Relaxed structures from a DFT study of an O vacancy near the interface of Al2O3 on 4H-SiC(0001)

They can include metastable forms and reference structures, such as a clean host or a free molecule. Learned potentials proposed many of the starting structures, and made any amorphous part.

A periodic cell (Al100C150H8O161Si150, charge +1, net moment 1 μB), relaxed in HSE06:
569
Lattice="10.6706 11.0892 0 -11.5242 11.0892 0 0.2194 0.2714 24.2736" pbc="T T T"
C -3.359 11.884 0.128
C 7.743 11.891 0.15
C -3.789 3.749 0.228
C -4.617 6.657 0.231
C 0.438 8.207 0.194
C -5.52 9.622 0.193
C -1.216 14.174 0.225
C -4.237 14.833 0.216
C -7.259 15.514 0.194
C 3.847 15.528 0.19
C -5.087 17.755 0.222
C -0.009 19.287 0.216
C 0.037 0.07 0.306
C -0.792 3.058 0.251
C 1.268 5.218 0.349
C -7.675 7.506 0.286
C 3.474 7.522 0.295
C -2.421 8.915 0.262
C 5.588 9.659 0.262
C -8.524 10.461 0.285
C 2.606 10.483 0.288
C -0.37 11.186 0.301
C -6.365 12.597 0.329
C 4.745 12.615 0.341
C -2.871 19.984 0.265
C 2.199 2.314 0.378
C -1.644 5.978 0.429
C 1.779 13.426 0.382
C 0.847 16.324 0.371
C -2.086 17.064 0.431
Si -2.507 2.518 0.823
Si -6.364 6.189 0.78
Si 4.724 6.173 0.811
Si 1.71 7.009 0.829
Si -4.208 8.4 0.802
Si 6.878 8.4 0.824
Si -5.049 11.348 0.816
Si -2.935 13.61 0.795
Si 0.446 1.817 0.898
Si -3.372 5.452 0.916
Si -7.185 9.2 0.914
Si -10.237 9.884 0.899
Si 0.878 9.904 0.881
Si -2.102 10.684 0.86
Si 8.984 10.668 0.874
Si 6.057 11.378 0.851
Si 0.021 12.936 0.895
Si -5.932 14.348 0.863
Si 5.174 14.366 0.862
Si -3.817 16.536 0.89
Si 1.265 18.099 0.876
Si 2.616 4.037 1
Si -1.185 7.697 0.988
Si 3.922 9.218 0.954
Si -8.047 12.144 0.996
Si 3.061 12.168 1.004
Si 2.197 15.146 1.01
Si -1.627 18.781 1.003
Si -0.406 4.733 1.057
Si -0.834 15.828 1.063
C -2.507 2.521 2.744
C -6.365 6.224 2.714
C 4.731 6.213 2.73
C 1.755 6.964 2.748
C -4.194 8.437 2.719
C 6.896 8.431 2.734
C -5.061 11.381 2.732
C -2.935 13.61 2.726
C 0.482 1.792 2.786
C 2.605 4.018 2.846
C -3.369 5.471 2.797
C -1.215 7.706 2.839
C -7.214 9.2 2.785
C 3.888 9.206 2.81
C -10.193 9.917 2.787
C 0.916 9.924 2.772
C -2.077 10.669 2.756
C 9.009 10.658 2.768
C 6.038 11.394 2.756
C -8.06 12.138 2.837
C 3.041 12.151 2.843
C 0.058 12.896 2.785
C -5.931 14.351 2.761
C 5.171 14.362 2.764
C -3.807 16.561 2.782
C 1.316 18.054 2.78
C -0.386 4.737 2.885
C 2.183 15.116 2.854
C -0.816 15.829 2.89
C -1.653 18.79 2.853
Si -1.238 1.296 3.404
Si -2.106 4.234 3.441
Si -5.084 4.998 3.398
Si 3.038 5.751 3.417
Si -2.938 7.204 3.41
Si -5.915 7.946 3.365
Si 5.179 7.941 3.378
Si -8.917 8.686 3.419
Si 2.182 8.687 3.414
Si -0.799 9.441 3.415
Si -3.784 10.16 3.381
Si 7.307 10.158 3.396
Si -6.759 10.904 3.421
Si 4.338 10.916 3.435
Si -9.776 11.638 3.428
Si 1.323 11.648 3.422
Si -1.662 12.393 3.396
Si -4.639 13.111 3.371
Si 6.458 13.123 3.388
Si -7.621 13.871 3.439
Si 3.48 13.883 3.445
Si -2.539 15.323 3.431
Si -5.512 16.076 3.4
Si 2.615 16.849 3.422
Si -3.372 18.286 3.417
Si -1.233 20.523 3.429
Si 0.901 3.503 3.463
Si 0.062 6.476 3.451
Si 0.477 14.601 3.468
Si -0.372 17.565 3.468
C -1.233 1.297 5.301
C 0.907 3.505 5.335
C -2.093 4.244 5.323
C -5.079 4.998 5.293
C 3.038 5.738 5.307
C 0.059 6.47 5.327
C -2.94 7.21 5.299
C -5.922 7.947 5.273
C 5.173 7.944 5.28
C -8.912 8.684 5.31
C 2.184 8.682 5.304
C -0.8 9.438 5.301
C -3.789 10.16 5.279
C 7.305 10.159 5.29
C -6.773 10.903 5.304
C 4.323 10.907 5.314
C -9.769 11.64 5.312
C 1.329 11.643 5.308
C -1.658 12.39 5.294
C -4.645 13.115 5.277
C 6.451 13.121 5.289
C -7.627 13.863 5.319
C 3.472 13.869 5.324
C 0.482 14.598 5.339
C -2.523 15.333 5.317
C -5.506 16.081 5.293
C 2.615 16.832 5.313
C -0.372 17.559 5.341
C -3.37 18.295 5.305
C -1.23 20.525 5.312
Si 0.476 1.779 5.939
Si 2.616 4.008 5.937
Si -0.38 4.741 5.942
Si -3.371 5.487 5.926
Si -6.349 6.231 5.929
Si 4.747 6.226 5.926
Si 1.761 6.962 5.944
Si -1.231 7.709 5.923
Si -4.22 8.44 5.918
Si 6.875 8.438 5.925
Si -7.201 9.177 5.925
Si 3.895 9.177 5.925
Si 0.907 9.916 5.93
Si -2.087 10.664 5.916
Si 9.008 10.661 5.925
Si -5.066 11.39 5.915
Si 6.03 11.394 5.923
Si -8.058 12.134 5.927
Si 3.038 12.139 5.931
Si 0.05 12.872 5.938
Si -2.948 13.609 5.926
Si 8.15 13.611 5.933
Si -5.914 14.355 5.92
Si 5.183 14.362 5.927
Si 2.19 15.103 5.943
Si -0.809 15.83 5.946
Si -3.799 16.572 5.928
Si 1.335 18.052 5.95
Si -1.661 18.796 5.933
Si 0.48 21.004 5.936
C 0.481 1.778 7.82
C 2.617 4.004 7.82
C -0.379 4.739 7.823
C -3.361 5.491 7.806
C 4.749 6.226 7.812
C 1.76 6.952 7.825
C -1.231 7.71 7.799
C -4.225 8.439 7.805
C 6.871 8.439 7.809
C -7.207 9.178 7.819
C 3.89 9.178 7.817
C 0.911 9.908 7.812
C -2.09 10.662 7.8
C 9.007 10.662 7.807
C -5.077 11.386 7.799
C 6.02 11.389 7.805
C -8.058 12.135 7.808
C 3.038 12.139 7.81
C 0.055 12.869 7.819
C -2.951 13.609 7.813
C 8.146 13.612 7.818
C -5.91 14.359 7.806
C 5.185 14.364 7.811
C 2.19 15.096 7.826
C -0.807 15.828 7.826
C -3.788 16.579 7.806
C 4.322 17.318 7.817
C 1.333 18.042 7.832
C -1.659 18.799 7.807
C 0.484 20.996 7.818
Si -0.813 3.006 8.434
Si -1.657 5.991 8.44
Si 0.475 8.181 8.445
Si -2.519 8.935 8.433
Si 8.577 8.935 8.438
Si 2.612 10.418 8.448
Si -0.374 11.136 8.429
Si -3.383 11.88 8.437
Si 7.714 11.883 8.44
Si -6.345 12.63 8.422
Si 4.75 12.634 8.425
Si -9.33 13.367 8.443
Si 1.766 13.37 8.447
Si -1.24 14.094 8.434
Si -7.195 15.587 8.434
Si 3.901 15.591 8.442
Si -2.084 17.079 8.443
Si -0.8 22.224 8.435
Si 1.33 5.227 8.454
Si -4.637 6.714 8.454
Si 3.466 7.453 8.45
Si -5.5 9.664 8.458
Si 5.596 9.665 8.46
Si -8.485 10.416 8.453
Si -4.208 14.869 8.451
Si 6.887 14.872 8.456
Si 0.903 16.317 8.461
Si -5.064 17.801 8.454
Si 3.039 18.543 8.456
Si 0.048 19.27 8.452
C -0.827 2.99 10.312
C -1.64 6.007 10.311
C -4.631 6.708 10.339
C 3.456 7.446 10.345
C 0.483 8.168 10.337
C -2.525 8.941 10.31
C 8.571 8.941 10.313
C -0.37 11.121 10.309
C -3.408 11.872 10.333
C 7.69 11.876 10.334
C -6.345 12.643 10.293
C 4.749 12.646 10.295
C -1.253 14.079 10.313
C -7.193 15.58 10.324
C 3.902 15.583 10.335
C -2.067 17.095 10.313
C -5.059 17.795 10.337
C 0.057 19.257 10.345
C -0.797 22.209 10.316
C 1.328 5.208 10.357
C -5.513 9.655 10.364
C 5.584 9.658 10.365
C -8.487 10.431 10.359
C 2.61 10.43 10.351
C -9.325 13.372 10.351
C 1.771 13.374 10.357
C -4.194 14.891 10.364
C 6.896 14.894 10.369
C 0.901 16.298 10.366
C 3.028 18.537 10.353
Si 0.475 1.766 10.895
Si 2.628 4.007 10.931
Si -0.41 4.729 10.934
Si 4.763 6.222 10.936
Si 3.874 9.168 10.948
Si 0.907 9.888 10.937
Si -2.099 10.659 10.896
Si 8.997 10.659 10.898
Si 0.047 12.854 10.894
Si -2.967 13.593 10.892
Si 8.127 13.597 10.89
Si -5.893 14.36 10.9
Si 5.196 14.361 10.917
Si 2.2 15.097 10.945
Si -0.837 15.818 10.938
Si 4.337 17.314 10.943
Si -3.31 5.548 11.03
Si 1.752 6.923 10.952
Si -1.24 7.728 10.95
Si -4.222 8.424 10.993
Si 6.874 8.423 10.994
Si -7.221 9.169 10.955
Si -5.123 11.382 10.978
Si 5.976 11.388 10.973
Si -8.033 12.163 10.954
Si 3.062 12.16 10.954
Si -3.736 16.636 11.028
Si 1.325 18.013 10.964
Si -1.667 18.816 10.952
Si 0.48 20.976 10.95
H 0.504 1.717 12.37
H 4.728 6.193 12.426
H 0.067 12.803 12.37
H 4.308 17.287 12.433
O -0.525 4.661 12.515
O -2.018 10.737 12.531
O 9.07 10.733 12.532
O -0.947 15.754 12.521
O 2.788 4.021 12.609
O 1.835 6.876 12.615
O -1.35 7.907 12.604
O -4.182 8.29 12.592
O 6.911 8.286 12.591
O -7.352 9.261 12.611
O 3.742 9.258 12.602
O 0.888 9.696 12.581
O -5.358 11.421 12.609
O 5.749 11.443 12.603
O 3.207 12.25 12.632
O -7.884 12.263 12.637
O -3.08 13.523 12.555
O 8.003 13.541 12.553
O -5.888 14.294 12.57
O 5.187 14.285 12.59
O 2.358 15.111 12.628
O 1.411 17.965 12.628
O -1.777 18.989 12.604
O 0.462 20.78 12.596
O -3.095 5.713 12.66
O -3.523 16.802 12.657
Al -2.978 7.43 13.545
Al -6.872 10.838 13.462
Al 4.246 10.834 13.461
Al -7.463 14.024 13.518
Al 3.602 14.002 13.547
Al -3.411 18.509 13.542
Al -1.749 4.087 13.637
Al 2.017 8.495 13.639
Al -0.941 9.451 13.661
Al -1.96 12.142 13.734
Al 9.128 12.125 13.741
Al 6.476 13.448 13.739
Al -4.609 13.462 13.745
Al -2.154 15.19 13.659
Al 1.589 19.573 13.663
Al -1.369 20.523 13.667
Al 2.552 5.419 13.905
Al 2.124 16.506 13.929
O -0.778 2.607 14.116
O -1.193 13.707 14.136
O -0.628 11.124 14.405
O 10.452 11.104 14.412
O -3.364 3.768 14.581
O -2.392 8.912 14.609
O -8.38 10.13 14.61
O 2.713 10.136 14.589
O -3.561 12.119 14.597
O 7.523 12.115 14.592
O 4.709 13.041 14.632
O -6.349 13.097 14.623
O -3.771 14.865 14.574
O -2.82 19.98 14.606
O 3.947 4.402 14.687
O 2.861 7.083 14.711
O 0.48 8.793 14.741
O 3.504 15.48 14.733
O 2.445 18.166 14.726
O 0.049 19.866 14.761
O 1.27 4.526 14.937
Al -10.036 11.005 14.875
Al 1.081 11.038 14.855
O -9.53 12.713 14.906
O 1.594 12.748 14.892
Al 0.694 2.768 15.041
O -1.337 5.208 15.031
O 0.842 15.628 14.962
O 5.145 10.453 15.116
Al 0.279 13.878 15.059
O -1.751 16.304 15.06
O -3.451 6.827 15.24
O -5.999 10.574 15.198
O -3.891 17.9 15.235
Al -3.134 5.137 15.703
Al -3.559 16.218 15.717
Al -4.392 11.204 15.796
Al 6.672 11.175 15.76
Al 0.136 5.476 15.934
Al 3.807 9.605 16.03
Al -0.281 16.564 15.981
Al -7.313 9.641 16.097
Al -2.931 8.393 16.213
Al -6.754 12.412 16.19
Al 4.309 12.474 16.239
Al -3.372 19.459 16.201
Al -7.056 15.424 16.36
Al 4.006 15.484 16.418
Al 2.804 7.14 16.465
Al 0.38 8.632 16.54
Al 2.405 18.253 16.48
O -0.176 2.35 16.612
O 0.942 6.891 16.583
O -10.566 10.621 16.623
O 0.589 10.668 16.619
O -0.568 13.475 16.643
O 0.537 17.976 16.616
Al -0.08 19.693 16.578
O -5.287 15.446 16.748
O -6.578 8.031 16.828
O 4.495 7.995 16.796
O 5.79 15.468 16.759
O -8.81 8.876 16.859
O 2.288 8.877 16.856
O -3.729 10.016 16.901
O 7.363 10 16.868
O -5.115 12.47 16.905
O 5.968 12.466 16.888
O 3.489 11.109 17.006
O -1.362 8.507 17.14
O -7.686 11.156 17.064
O -7.473 13.814 17.082
O 3.624 13.863 17.148
O 3.256 5.472 17.195
O -1.833 19.518 17.159
O -2.208 5.059 17.305
O -2.644 16.14 17.325
O 2.818 16.631 17.275
Al 0.172 0.901 17.543
O 0.346 4.654 17.572
Al -0.181 12.032 17.569
O -0.082 15.791 17.644
Al -1.075 3.537 17.72
O -3.792 7.459 17.714
Al -4.678 14.034 17.708
Al 6.404 14.04 17.69
O -4.252 18.525 17.703
Al 1.956 10.466 17.824
Al -1.485 14.649 17.758
Al -9.249 10.388 17.884
Al 5.622 7.807 18.134
O -2.996 13.716 18.113
O 8.081 13.723 18.099
Al -5.465 7.782 18.198
Al 1.927 4.907 18.278
Al -2.46 6.461 18.351
O -9.758 12.108 18.4
O 1.441 12.185 18.366
Al 1.443 16.264 18.424
Al -2.92 17.542 18.358
O -1.428 11.219 18.549
O 9.569 11.21 18.514
Al -8.235 13.025 18.475
Al 2.852 13.221 18.599
O 0.59 9.139 18.704
Al -3.976 10.313 18.692
Al 7.17 10.323 18.652
O 0.131 20.134 18.653
O 5.568 9.482 18.848
Al -1.207 9.087 18.944
O -5.544 9.471 18.901
Al -1.648 20.106 18.989
O 2.396 3.381 19.136
O -0.463 2.58 19.197
O -0.883 13.694 19.242
O 1.941 14.652 19.223
O 2.778 10.074 19.346
O 5.202 6.4 19.394
O -1.268 7.243 19.384
O -8.415 9.966 19.354
Al -2.368 12.541 19.411
Al 8.704 12.553 19.401
O -5.402 14.545 19.366
O 5.738 14.573 19.366
O -1.754 18.297 19.435
O -5.731 6.469 19.519
O -6.916 12.223 19.479
O 4.197 12.308 19.502
O 1.99 6.043 19.64
O -2.885 9.325 19.627
O 8.178 9.296 19.623
O -4.147 11.899 19.561
O 6.929 11.893 19.554
Al -6.802 10.421 19.696
Al 4.404 10.52 19.663
O 1.245 17.526 19.702
O -2.952 5.522 19.772
O -3.492 16.621 19.763
Al 1.349 19.486 19.855
Al -4.613 5.135 19.952
Al 1.735 8.797 19.979
Al -5.135 16.207 19.962
Al 1.023 2.725 20.082
Al 0.575 13.942 20.142
Al 3.647 6.417 20.274
Al -5.615 13.117 20.451
Al 5.498 13.186 20.479
O -7.71 8.122 20.618
O 3.195 8.015 20.663
Al -1.645 6.312 20.904
Al -2.197 17.391 20.947
O -0.852 9.683 21.004
O -1.341 20.773 20.986
Al -6.663 6.889 21.08
O -10.003 12.389 21.069
O 1.103 12.467 21.051
O 0.635 4.048 21.197
O -1.901 12.228 21.215
O 9.202 12.269 21.202
O 0.219 15.279 21.21
Al 1.437 5.652 21.449
Al -2.57 9.21 21.426
Al 8.475 9.203 21.428
O 4.591 10.179 21.406
Al 1.043 16.907 21.442
O -6.604 10.313 21.459
Al 10.714 11.33 21.512
Al -0.352 11.361 21.525
O 0.931 20.119 21.541
O 3.315 5.293 21.596
O 0.046 6.899 21.61
O -7.09 13.593 21.625
O 4.001 13.652 21.632
O 2.987 16.563 21.614
O -2.772 7.414 21.724
O 1.424 9.33 21.654
O -3.432 18.512 21.651
O -4.635 5.173 21.787
O -4.324 13.449 21.785
O 6.799 13.466 21.794
O -5.165 16.272 21.789
O -0.588 17.924 21.75
O -5.346 7.884 21.852
O -1.833 4.726 22.026
O -3.836 10.368 21.977
O 7.281 10.428 21.997
O -2.331 15.808 22.012
Al -8.084 9.306 22.062
Al 3.134 9.299 22.11
Al -8.527 12.496 22.137
Al 2.553 12.54 22.162
Al -3.276 12.048 22.387
Al 7.858 12.083 22.407
Al -3.434 3.991 22.537
Al 0.007 8.581 22.527
Al -5.35 9.596 22.504
Al -3.92 15.084 22.523
Al -4.843 17.966 22.545
Al -0.469 19.601 22.542
Al -4.187 6.806 22.577
Al 5.804 9.665 22.609
Al -7.557 15.094 22.648
Al 3.508 15.166 22.637
Al -0.729 15.342 22.747
Al -0.291 4.112 22.75
O -7.546 8.04 23.144
O -1.73 9.177 23.14
O -8.365 10.934 23.058
O 2.897 10.986 23.063
O -2.213 20.16 23.135
O 2.616 2.78 23.197
O 1.15 5.223 23.223
O 3.84 8.109 23.161
O -11.206 11.391 23.166
O 0.02 11.489 23.166
O 2.178 13.92 23.2
O 0.776 16.378 23.231
H -6.164 12.859 23.509
H 4.945 12.875 23.521
H -1.375 6.28 23.614
H -1.807 17.395 23.618
